Relaxed surfaces of NbTaS (P4/nmm)

Miller indices refer to the conventional cell with roughly a = 3.3 Å, c = 9.2 Å. A slab's termination, or an adsorbate's site, needn't be the most stable one. Unless it was free, the lattice is the bulk crystal's, which may come from another functional.

A (001) slab (2 Nb, 2 S and 2 Ta atoms), relaxed in RPBE:
6
Lattice="3.3304 0 0 0 3.3304 0 0 0 21.8696" pbc="T T F"
S 0.833 0.833 7.419
Nb 2.498 2.498 8.423
Ta 0.833 0.833 10.144
Ta 2.498 2.498 11.725
Nb 0.833 0.833 13.447
S 2.498 2.498 14.45

A (001) slab with O added as an adsorbate (8 Nb, 1 O, 8 S and 8 Ta atoms), relaxed in RPBE with the first 12 atoms held:
25
Lattice="6.6608 0 0 0 6.6608 0 0 0 21.8696" pbc="T T F"
S 0.833 0.833 6.169
S 4.163 0.833 6.169
S 0.833 4.163 6.169
S 4.163 4.163 6.169
Nb 2.498 2.498 7.173
Nb 5.828 2.498 7.173
Nb 2.498 5.828 7.173
Nb 5.828 5.828 7.173
Ta 0.833 0.833 8.894
Ta 4.163 0.833 8.894
Ta 0.833 4.163 8.894
Ta 4.163 4.163 8.894
Ta 2.468 2.468 10.486
Ta 5.858 2.468 10.486
Ta 2.468 5.858 10.486
Ta 5.858 5.858 10.486
Nb 4.163 4.163 12.085
Nb 4.163 0.833 12.229
Nb 0.833 4.163 12.229
Nb 0.833 0.833 12.912
S 2.606 2.606 13.186
S 5.72 2.606 13.186
S 2.606 5.72 13.186
S 5.72 5.72 13.186
O 0.833 0.833 14.663

A (001) slab (8 Nb, 8 S and 8 Ta atoms), relaxed in RPBE with the first 12 atoms held:
24
Lattice="6.6608 0 0 0 6.6608 0 0 0 21.8696" pbc="T T F"
S 0.833 0.833 6.169
S 4.163 0.833 6.169
S 0.833 4.163 6.169
S 4.163 4.163 6.169
Nb 2.498 2.498 7.173
Nb 5.828 2.498 7.173
Nb 2.498 5.828 7.173
Nb 5.828 5.828 7.173
Ta 0.833 0.833 8.894
Ta 4.163 0.833 8.894
Ta 0.833 4.163 8.894
Ta 4.163 4.163 8.894
Ta 2.498 2.498 10.478
Ta 5.828 2.498 10.478
Ta 2.498 5.828 10.478
Ta 5.828 5.828 10.478
Nb 0.833 0.833 12.206
Nb 4.163 0.833 12.207
Nb 0.833 4.163 12.207
Nb 4.163 4.163 12.207
S 2.498 2.498 13.201
S 5.828 2.498 13.201
S 2.498 5.828 13.201
S 5.828 5.828 13.201
